Relaxed structures from a DFT study of an O vacancy holding one H in amorphous InGaZnO4

They can include metastable forms and reference structures, such as a clean host or a free molecule. Learned potentials proposed many of the starting structures, and made any amorphous part.

A periodic cell (Ga24HIn24O95Zn24, charge +1), relaxed in r2SCAN:
168
Lattice="12.8387 0 0 0 12.8387 0 0 0 12.8387" pbc="T T T"
O 2.406 6.076 0.104
O 12.614 9.348 0.136
In 12.665 12.65 0.141
In 6.575 12.216 0.336
O 6.685 3.788 0.412
O 9.811 6.562 0.495
O 7.07 9.998 0.542
Zn 3.075 10.567 0.465
Zn 11.381 2.82 0.575
O 9.912 9.722 0.583
In 0.79 7.634 0.705
In 8.474 8.216 0.695
In 1.618 2.416 0.812
Ga 5.236 2.78 0.869
Zn 9.399 11.577 0.889
O 2.719 8.555 0.977
O 5.444 0.995 1.051
O 4.957 6.18 1.114
O 1.507 11.651 1.27
O 4.766 11.197 1.404
Zn 8.409 3.629 1.489
O 11.221 11.957 1.536
O 12.611 1.571 1.562
Ga 3.392 5.229 1.582
Zn 11.626 10.022 1.707
Zn 10.879 5.978 2.012
O 7.96 12.299 1.966
O 1.915 4.04 2.126
O 10.558 4.016 2.071
Zn 4.213 0.003 2.188
O 12.75 6.646 2.338
O 2.635 1.203 2.364
O 4.595 3.66 2.45
In 6.192 9.95 2.492
O 7.607 8.237 2.62
Zn 6.083 6.758 2.695
O 7.561 2.366 2.828
O 7.634 5.256 2.802
Ga 3.089 8.144 2.817
Ga 1.704 12.433 2.914
Zn 11.694 0.426 2.956
O 2.838 6.309 3.072
Ga 8.293 0.748 3.235
O 4.857 8.444 3.175
O 1.664 9.028 3.522
O 11.319 9.363 3.493
O 10.136 1.388 3.63
In 2.994 2.824 3.636
O 10.098 6.742 3.6
Ga 10.686 3.191 3.708
In 6.329 3.832 3.668
In 0.797 5.243 3.686
Zn 9.297 8.476 3.697
Zn 12.776 8.121 3.799
O 3.162 11.86 3.953
O 0.339 12.723 4.051
Ga 8.785 5.681 4.204
O 12.36 3.651 4.371
O 5.428 5.724 4.36
O 6.074 10.576 4.454
O 4.375 1.88 4.841
O 9.374 3.991 4.752
O 8.196 12.675 4.822
O 2.362 4.368 4.871
Ga 3.631 5.748 4.944
Zn 2.216 10.253 4.882
O 12.826 6.702 5.119
Zn 5.079 8.952 5.17
O 9.062 9.495 5.262
Zn 4.156 12.81 5.353
O 3.475 7.454 5.517
In 11.02 10.107 5.475
Zn 9.765 0.657 5.727
O 6.767 3.722 5.727
Ga 7.073 11.478 5.688
O 11.004 12.106 5.803
O 8.278 6.319 5.867
O 0.535 10.324 5.988
O 3.657 9.991 6.221
In 0.163 12.42 6.176
Ga 8.52 3.302 6.25
In 12.497 3.255 6.423
In 6.231 6.068 6.431
O 5.824 12.781 6.433
O 10.638 2.418 6.496
In 4.935 2.896 6.547
O 6.191 8.159 6.55
O 0.655 1.513 6.733
O 4.331 4.933 6.692
Zn 8.088 8.708 6.708
Ga 12.262 7.066 6.791
O 2.667 12.616 6.86
O 8.425 1.542 7.004
O 11.439 8.77 7.137
O 0.926 4.703 7.238
O 7.421 10.594 7.3
Zn 9.479 6.022 7.425
In 3.025 8.148 7.359
Ga 3.311 11.11 7.649
Ga 6.859 0.833 7.697
O 0.932 7.76 7.702
O 3.262 2.552 7.795
Ga 2.064 1.222 7.861
O 8.764 4.23 7.863
Ga 0.291 9.77 7.888
H 0.576 5.129 8.049
O 6.07 2.433 8.193
In 2.793 4.494 8.232
O 12.486 11.51 8.202
O 8.958 7.697 8.296
Zn 5.992 9.704 8.264
In 9.964 2.281 8.496
O 2.128 9.926 8.487
O 6.258 5.976 8.621
O 3.015 6.437 8.792
O 4.548 8.531 8.874
O 11.861 3.278 9.02
Zn 10.519 8.775 8.99
O 4.551 11.203 8.966
Ga 11.49 5.147 9.098
O 7.123 0.078 9.316
In 6.983 3.956 9.332
Ga 4.759 6.757 9.387
O 10.295 0.479 9.493
O 1.339 0.788 9.491
O 0.368 5.787 9.626
Ga 0.957 7.553 9.615
Ga 11.371 11.844 9.596
O 12.557 8.988 9.685
O 10.012 10.533 9.795
Zn 5.331 12.649 10.037
O 8.657 2.701 10.114
O 7.114 9.344 10.054
In 8.077 11.281 10.096
O 2.263 3.685 10.249
In 8.034 7.375 10.171
Zn 3.533 9.832 10.177
O 3.974 1.032 10.649
In 0.148 2.215 10.595
O 5.311 3.917 10.629
O 10.533 5.251 10.644
O 7.729 5.364 10.833
Ga 2.409 0.069 10.881
Ga 3.854 2.893 10.942
O 10.022 8.061 10.915
O 1.998 8.183 11.022
O 4.577 6.558 11.177
Zn 0.744 9.964 11.268
O 2.417 11.129 11.336
O 6.104 11.402 11.341
O 12.127 11.4 11.278
In 9.479 1.23 11.404
Zn 9.128 4.166 11.431
In 1.209 5.12 11.507
Zn 10.867 9.767 11.695
O 11.521 1.323 11.832
Ga 10.825 6.657 11.806
Ga 6.198 9.451 11.778
O 4.382 9.243 11.902
O 8.595 12.321 12.02
O 1.413 0.996 12.101
O 7.039 7.634 12.105
In 6.052 5.49 12.203
O 12.592 6.529 12.155
Ga 3.471 7.612 12.234
O 0.228 3.51 12.324
O 9.456 2.874 12.811
O 3.602 3.121 12.802

A periodic cell (Ga24HIn24O95Zn24, charge +1), relaxed in HSE06:
168
Lattice="12.8387 0 0 0 12.8387 0 0 0 12.8387" pbc="T T T"
O 2.416 6.075 0.08
O 12.62 9.329 0.143
In 12.668 12.652 0.15
O 6.675 3.783 0.416
In 6.568 12.22 0.366
O 9.839 6.608 0.494
Zn 3.061 10.571 0.475
Zn 11.383 2.825 0.578
O 9.905 9.743 0.583
O 7.064 10.014 0.561
In 0.796 7.619 0.699
In 8.484 8.236 0.706
In 1.619 2.414 0.807
Ga 5.232 2.77 0.872
Zn 9.407 11.603 0.882
O 2.715 8.542 0.968
O 5.444 0.99 1.076
O 4.963 6.152 1.099
O 1.498 11.666 1.286
O 4.758 11.193 1.414
Zn 8.401 3.608 1.473
O 11.233 11.957 1.534
O 12.619 1.576 1.56
Ga 3.387 5.234 1.569
Zn 11.621 10.022 1.712
Zn 10.868 5.975 2.018
O 7.976 12.335 1.95
O 1.923 4.042 2.105
O 10.545 4.008 2.078
Zn 4.208 12.835 2.213
O 12.758 6.64 2.333
O 2.626 1.216 2.368
O 4.601 3.646 2.452
In 6.172 9.928 2.485
O 7.608 8.235 2.608
Zn 6.079 6.74 2.688
O 7.567 2.37 2.837
O 7.626 5.247 2.817
Ga 3.088 8.138 2.807
Ga 1.692 12.458 2.924
Zn 11.697 0.431 2.95
O 2.834 6.309 3.056
Ga 8.296 0.755 3.241
O 4.854 8.431 3.165
O 1.681 9.026 3.527
O 11.334 9.35 3.504
O 10.138 1.387 3.636
In 2.997 2.836 3.619
O 10.082 6.713 3.61
Ga 10.672 3.189 3.712
In 6.324 3.829 3.658
In 0.788 5.242 3.674
Zn 9.29 8.448 3.708
Zn 12.798 8.112 3.808
O 3.153 11.887 3.955
O 0.331 12.732 4.064
Ga 8.777 5.652 4.215
O 12.352 3.653 4.352
O 5.407 5.707 4.35
O 6.081 10.565 4.431
O 9.372 3.969 4.778
O 2.341 4.372 4.836
O 8.189 12.675 4.818
O 4.335 1.898 4.859
Ga 3.615 5.744 4.933
Zn 2.218 10.263 4.883
O 12.817 6.685 5.126
Zn 5.079 8.951 5.168
O 9.089 9.448 5.28
Zn 4.121 0.003 5.382
O 3.467 7.444 5.518
In 11.02 10.088 5.476
Zn 9.77 0.647 5.727
O 6.738 3.698 5.705
Ga 7.043 11.492 5.67
O 10.992 12.075 5.814
O 8.236 6.28 5.861
O 0.544 10.344 5.999
O 3.656 9.986 6.225
In 0.134 12.417 6.184
Ga 8.473 3.304 6.256
In 12.523 3.221 6.376
In 6.192 6.059 6.409
O 5.829 12.802 6.422
O 10.687 2.382 6.518
O 6.179 8.131 6.531
In 4.918 2.899 6.552
O 0.678 1.49 6.724
O 4.297 4.917 6.664
Zn 8.053 8.719 6.709
Ga 12.275 7.058 6.803
O 2.701 12.618 6.902
O 8.437 1.551 6.998
O 11.46 8.769 7.137
O 0.926 4.644 7.241
O 7.384 10.586 7.26
Zn 9.408 6.031 7.433
In 3.038 8.141 7.355
Ga 6.869 0.839 7.689
O 0.949 7.756 7.696
Ga 3.314 11.093 7.659
O 3.26 2.557 7.81
Ga 2.068 1.223 7.875
O 8.762 4.218 7.858
Ga 0.298 9.775 7.888
H 0.56 5.091 8.024
O 6.084 2.441 8.171
In 2.79 4.497 8.232
O 12.488 11.511 8.213
O 8.941 7.705 8.321
Zn 5.989 9.736 8.296
In 9.979 2.299 8.487
O 2.133 9.914 8.485
O 6.205 5.904 8.572
O 3.029 6.433 8.774
O 4.559 8.519 8.862
Zn 10.52 8.796 8.98
O 4.548 11.187 8.98
O 11.845 3.288 9.083
Ga 11.522 5.158 9.104
O 7.116 0.051 9.293
In 6.974 3.958 9.325
Ga 4.768 6.748 9.37
O 10.336 0.519 9.506
O 1.335 0.815 9.506
O 0.397 5.791 9.631
Ga 0.973 7.557 9.602
Ga 11.369 11.854 9.599
O 12.573 8.987 9.678
O 10 10.561 9.787
Zn 5.331 12.638 10.045
O 8.661 2.71 10.096
O 7.129 9.373 10.078
In 8.081 11.306 10.145
O 2.311 3.718 10.25
In 8.077 7.417 10.219
Zn 3.524 9.813 10.182
O 3.967 1.026 10.647
In 0.114 2.195 10.61
O 10.515 5.321 10.613
O 5.344 3.884 10.658
O 7.713 5.397 10.811
Ga 2.4 0.075 10.889
Ga 3.865 2.889 10.943
O 10.05 8.092 10.921
O 2.019 8.185 11.002
O 4.607 6.566 11.164
Zn 0.741 9.963 11.266
O 2.411 11.135 11.34
O 12.124 11.404 11.284
In 9.487 1.261 11.396
Zn 9.136 4.195 11.381
O 6.121 11.423 11.37
In 1.224 5.109 11.498
Zn 10.876 9.786 11.706
Ga 10.85 6.684 11.807
Ga 6.204 9.465 11.793
O 11.514 1.316 11.86
O 4.394 9.237 11.9
O 8.604 12.362 12.017
O 1.403 0.991 12.109
O 7.067 7.661 12.117
In 6.048 5.467 12.187
O 12.609 6.513 12.155
Ga 3.477 7.609 12.215
O 0.245 3.503 12.306
O 9.467 2.913 12.777
O 3.605 3.096 12.8
